Relaxed structures from a DFT study of the etch step *WF + *F → WF2(g) (the W is an adatom, and takes F from the terrace) on W(110) with 0.9 F per nm² on its terrace

They can include metastable forms and reference structures, such as a clean host or a free molecule. Learned potentials proposed many of the starting structures, and made any amorphous part.

A slab (2 F and 65 W atoms), relaxed in r2SCAN+rVV10 with the first 32 atoms held:
67
Lattice="10.9511 0 0 -3.6504 10.3248 0 0 0 22.5" pbc="T T F"
W 0.913 1.291 6
W 3.65 1.291 6
W 6.388 1.291 6
W 9.126 1.291 6
W 0 3.872 6
W 2.738 3.872 6
W 5.475 3.872 6
W 8.213 3.872 6
W -0.913 6.453 6
W 1.825 6.453 6
W 4.563 6.453 6
W 7.301 6.453 6
W -1.825 9.034 6
W 0.913 9.034 6
W 3.65 9.034 6
W 6.388 9.034 6
W 0 0 8.235
W 2.738 0 8.235
W 5.476 0 8.235
W 8.213 0 8.235
W -0.913 2.581 8.235
W 1.825 2.581 8.235
W 4.563 2.581 8.235
W 7.301 2.581 8.235
W -1.825 5.162 8.235
W 0.913 5.162 8.235
W 3.65 5.162 8.235
W 6.388 5.162 8.235
W -2.738 7.744 8.235
W 0 7.744 8.235
W 2.738 7.744 8.235
W 5.475 7.744 8.235
W 3.631 1.261 10.444
W 0.89 1.296 10.478
W 6.38 1.282 10.477
W 9.115 1.299 10.493
W -0.011 3.873 10.494
W 2.734 3.859 10.466
W 5.472 3.875 10.456
W 8.223 3.88 10.499
W 1.842 6.442 10.489
W -0.903 6.457 10.477
W 4.573 6.459 10.476
W 7.33 6.476 10.451
W -1.829 9.036 10.481
W 0.919 9.024 10.48
W 3.65 9.032 10.48
W 6.384 9.044 10.478
W 8.204 0.009 12.646
W 10.93 0.023 12.64
W 4.511 2.524 12.625
W 1.793 2.606 12.634
W 0.98 5.185 12.622
W 6.427 5.211 12.623
W -2.727 7.731 12.615
W 0.008 7.745 12.633
W 5.464 7.771 12.642
W -0.921 10.322 12.612
W 1.843 10.29 12.646
W -0.901 2.571 12.718
W 7.183 2.567 12.718
W -1.815 5.182 12.704
W 2.747 7.733 12.653
W 3.721 5.124 12.757
F 9.546 3.863 14.313
W 5.447 3.889 14.514
F 5.413 3.921 16.392

A slab (2 F and 65 W atoms), relaxed in r2SCAN+rVV10 with the first 32 atoms held:
67
Lattice="10.9511 0 0 -3.6504 10.3248 0 0 0 22.5" pbc="T T F"
W 0.913 1.291 6
W 3.65 1.291 6
W 6.388 1.291 6
W 9.126 1.291 6
W 0 3.872 6
W 2.738 3.872 6
W 5.475 3.872 6
W 8.213 3.872 6
W -0.913 6.453 6
W 1.825 6.453 6
W 4.563 6.453 6
W 7.301 6.453 6
W -1.825 9.034 6
W 0.913 9.034 6
W 3.65 9.034 6
W 6.388 9.034 6
W 0 0 8.235
W 2.738 0 8.235
W 5.476 0 8.235
W 8.213 0 8.235
W -0.913 2.581 8.235
W 1.825 2.581 8.235
W 4.563 2.581 8.235
W 7.301 2.581 8.235
W -1.825 5.162 8.235
W 0.913 5.162 8.235
W 3.65 5.162 8.235
W 6.388 5.162 8.235
W -2.738 7.744 8.235
W 0 7.744 8.235
W 2.738 7.744 8.235
W 5.475 7.744 8.235
W 0.895 1.26 10.45
W 3.643 1.284 10.481
W 6.373 1.302 10.487
W 9.112 1.289 10.474
W -0.001 3.863 10.476
W 2.74 3.872 10.466
W 5.486 3.876 10.48
W 8.215 3.869 10.476
W -0.896 6.444 10.485
W 1.835 6.46 10.475
W 4.588 6.483 10.459
W 7.315 6.45 10.497
W -1.813 9.02 10.479
W 0.914 9.034 10.477
W 3.642 9.045 10.47
W 6.39 9.029 10.491
W 0.003 0.01 12.608
W 5.476 0.017 12.643
W 1.793 2.515 12.631
W 7.285 2.592 12.645
W 10.009 2.584 12.649
W -1.748 5.129 12.642
W 3.686 5.207 12.623
W -0.012 7.716 12.642
W 2.728 7.761 12.64
W 5.427 7.782 12.631
W -0.891 10.29 12.648
W 4.569 10.32 12.635
W 6.439 5.114 12.667
W -2.69 7.736 12.675
W 4.51 2.624 12.756
W 0.986 5.117 12.767
F 6.688 6.931 14.114
W 2.737 3.866 14.521
F 2.729 3.857 16.401

A slab (2 F and 65 W atoms), relaxed in r2SCAN+rVV10 with the first 32 atoms held:
67
Lattice="10.9511 0 0 -3.6504 10.3248 0 0 0 22.5" pbc="T T F"
W 0.913 1.291 6
W 3.65 1.291 6
W 6.388 1.291 6
W 9.126 1.291 6
W 0 3.872 6
W 2.738 3.872 6
W 5.475 3.872 6
W 8.213 3.872 6
W -0.913 6.453 6
W 1.825 6.453 6
W 4.563 6.453 6
W 7.301 6.453 6
W -1.825 9.034 6
W 0.913 9.034 6
W 3.65 9.034 6
W 6.388 9.034 6
W 0 0 8.235
W 2.738 0 8.235
W 5.476 0 8.235
W 8.213 0 8.235
W -0.913 2.581 8.235
W 1.825 2.581 8.235
W 4.563 2.581 8.235
W 7.301 2.581 8.235
W -1.825 5.162 8.235
W 0.913 5.162 8.235
W 3.65 5.162 8.235
W 6.388 5.162 8.235
W -2.738 7.744 8.235
W 0 7.744 8.235
W 2.738 7.744 8.235
W 5.475 7.744 8.235
W 7.322 6.481 10.444
W 0.902 1.291 10.478
W 3.639 1.255 10.45
W 6.384 1.279 10.499
W 9.114 1.299 10.493
W 0.002 3.873 10.48
W 2.735 3.86 10.476
W 5.471 3.874 10.456
W 8.219 3.882 10.477
W 1.842 6.441 10.489
W -0.901 6.45 10.48
W 4.573 6.461 10.466
W -1.828 9.037 10.481
W 0.912 9.024 10.477
W 3.646 9.044 10.494
W 6.376 9.054 10.478
W 10.922 0.012 12.64
W 4.53 2.528 12.623
W 1.795 2.583 12.642
W 10.027 2.588 12.647
W -1.787 5.158 12.646
W 6.425 5.23 12.625
W 0.002 7.736 12.633
W 2.739 7.673 12.622
W -2.738 7.753 12.612
W 5.441 7.766 12.634
W -0.897 10.319 12.614
W 7.275 2.697 12.718
W 0.926 5.158 12.653
W 1.81 10.309 12.704
W 4.576 10.317 12.718
W 3.711 5.108 12.757
F 6.841 0.037 14.313
W 5.454 3.891 14.514
F 5.41 3.895 16.392

A molecule (2 F and 1 W atoms), relaxed in r2SCAN+rVV10:
3
pbc="F F F"
W -0.008 -0.009 -0.01
F -1.41 1.145 0.033
F 1.417 -1.136 -0.023

A slab (2 F and 65 W atoms), relaxed in r2SCAN+rVV10 with the first 32 atoms held:
67
Lattice="10.9511 0 0 -3.6504 10.3248 0 0 0 22.5" pbc="T T F"
W 0.913 1.291 6
W 3.65 1.291 6
W 6.388 1.291 6
W 9.126 1.291 6
W 0 3.872 6
W 2.738 3.872 6
W 5.475 3.872 6
W 8.213 3.872 6
W -0.913 6.453 6
W 1.825 6.453 6
W 4.563 6.453 6
W 7.301 6.453 6
W -1.825 9.034 6
W 0.913 9.034 6
W 3.65 9.034 6
W 6.388 9.034 6
W 0 0 8.235
W 2.738 0 8.235
W 5.476 0 8.235
W 8.213 0 8.235
W -0.913 2.581 8.235
W 1.825 2.581 8.235
W 4.563 2.581 8.235
W 7.301 2.581 8.235
W -1.825 5.162 8.235
W 0.913 5.162 8.235
W 3.65 5.162 8.235
W 6.388 5.162 8.235
W -2.738 7.744 8.235
W 0 7.744 8.235
W 2.738 7.744 8.235
W 5.475 7.744 8.235
W 0.895 1.266 10.441
W 4.581 6.478 10.44
W 3.646 1.295 10.489
W 6.376 1.299 10.484
W 9.119 1.295 10.479
W 0.005 3.869 10.489
W 2.738 3.872 10.466
W 5.47 3.875 10.489
W 8.213 3.872 10.478
W -0.901 6.445 10.484
W 1.83 6.449 10.489
W 7.308 6.449 10.479
W -1.819 9.029 10.479
W 0.913 9.034 10.478
W 3.644 9.039 10.479
W 6.388 9.034 10.484
W 0.002 0.002 12.619
W 5.473 0.003 12.641
W 8.21 0.003 12.645
W 1.807 2.555 12.642
W 7.298 2.583 12.641
W 10.017 2.581 12.64
W -1.822 5.161 12.641
W 3.669 5.19 12.642
W 6.409 5.164 12.64
W -2.735 7.741 12.644
W 0.003 7.741 12.641
W 5.474 7.741 12.618
W 2.732 7.764 12.641
W -0.907 10.304 12.64
W 4.58 2.57 12.752
W 0.897 5.174 12.752
W 2.738 3.87 14.57
F 4.287 2.777 15.028
F 1.19 4.964 15.028

A slab (2 F and 65 W atoms), relaxed in r2SCAN+rVV10 with the first 32 atoms held:
67
Lattice="10.9511 0 0 -3.6504 10.3248 0 0 0 22.5" pbc="T T F"
W 0.913 1.291 6
W 3.65 1.291 6
W 6.388 1.291 6
W 9.126 1.291 6
W 0 3.872 6
W 2.738 3.872 6
W 5.475 3.872 6
W 8.213 3.872 6
W -0.913 6.453 6
W 1.825 6.453 6
W 4.563 6.453 6
W 7.301 6.453 6
W -1.825 9.034 6
W 0.913 9.034 6
W 3.65 9.034 6
W 6.388 9.034 6
W 0 0 8.235
W 2.738 0 8.235
W 5.476 0 8.235
W 8.213 0 8.235
W -0.913 2.581 8.235
W 1.825 2.581 8.235
W 4.563 2.581 8.235
W 7.301 2.581 8.235
W -1.825 5.162 8.235
W 0.913 5.162 8.235
W 3.65 5.162 8.235
W 6.388 5.162 8.235
W -2.738 7.744 8.235
W 0 7.744 8.235
W 2.738 7.744 8.235
W 5.475 7.744 8.235
W 3.661 9.06 10.446
W 0.912 1.284 10.483
W 3.654 1.287 10.472
W 6.384 1.296 10.476
W 9.131 1.298 10.485
W -0.006 3.871 10.479
W 2.725 3.859 10.464
W 5.472 3.877 10.481
W 8.211 3.874 10.479
W -0.904 6.449 10.486
W 1.828 6.429 10.477
W 4.565 6.475 10.477
W 7.303 6.452 10.478
W -1.824 9.03 10.479
W 0.914 9.03 10.48
W 6.392 9.029 10.488
W 1.834 2.565 12.614
W 7.299 2.58 12.644
W 10.035 2.579 12.636
W 9.112 5.162 12.636
W -2.728 7.742 12.645
W 0.005 7.769 12.647
W -0.912 10.317 12.644
W 4.554 10.323 12.622
W 7.297 10.316 12.644
W 5.462 0.027 12.65
W 4.578 2.557 12.654
W 3.676 5.115 12.692
W 0.908 5.163 12.714
W 6.401 5.151 12.653
W 5.475 7.729 12.659
W 2.732 7.785 12.667
W 2.765 6.322 14.704
F 1.041 5.437 14.953
F 4.106 6.834 15.882

A slab (2 F and 65 W atoms), relaxed in r2SCAN+rVV10 with the first 32 atoms held:
67
Lattice="10.9511 0 0 -3.6504 10.3248 0 0 0 22.5" pbc="T T F"
W 0.913 1.291 6
W 3.65 1.291 6
W 6.388 1.291 6
W 9.126 1.291 6
W 0 3.872 6
W 2.738 3.872 6
W 5.475 3.872 6
W 8.213 3.872 6
W -0.913 6.453 6
W 1.825 6.453 6
W 4.563 6.453 6
W 7.301 6.453 6
W -1.825 9.034 6
W 0.913 9.034 6
W 3.65 9.034 6
W 6.388 9.034 6
W 0 0 8.235
W 2.738 0 8.235
W 5.476 0 8.235
W 8.213 0 8.235
W -0.913 2.581 8.235
W 1.825 2.581 8.235
W 4.563 2.581 8.235
W 7.301 2.581 8.235
W -1.825 5.162 8.235
W 0.913 5.162 8.235
W 3.65 5.162 8.235
W 6.388 5.162 8.235
W -2.738 7.744 8.235
W 0 7.744 8.235
W 2.738 7.744 8.235
W 5.475 7.744 8.235
W 0.892 1.272 10.446
W 3.63 1.281 10.477
W 6.382 1.293 10.481
W 9.119 1.293 10.476
W 0.004 3.871 10.48
W 2.761 3.877 10.477
W 5.484 3.889 10.464
W 8.218 3.87 10.472
W 1.832 6.447 10.486
W -0.908 6.454 10.479
W 4.562 6.459 10.479
W 7.307 6.456 10.483
W -1.819 9.032 10.488
W 0.914 9.033 10.478
W 3.647 9.035 10.479
W 6.383 9.028 10.485
W -0.001 0.009 12.622
W 8.214 0.002 12.644
W 0.891 5.149 12.647
W -1.817 5.164 12.644
W 6.406 5.16 12.614
W -2.731 7.75 12.644
W 0.005 7.735 12.645
W 5.477 7.748 12.636
W 2.733 7.757 12.636
W 2.752 0.005 12.659
W 1.784 2.572 12.666
W 4.616 2.573 12.692
W 7.329 2.575 12.654
W 10.009 2.585 12.65
W 3.648 5.167 12.715
W 1.84 10.317 12.653
W 3.175 3.028 14.703
F 3.433 4.949 14.954
F 3.141 1.594 15.882
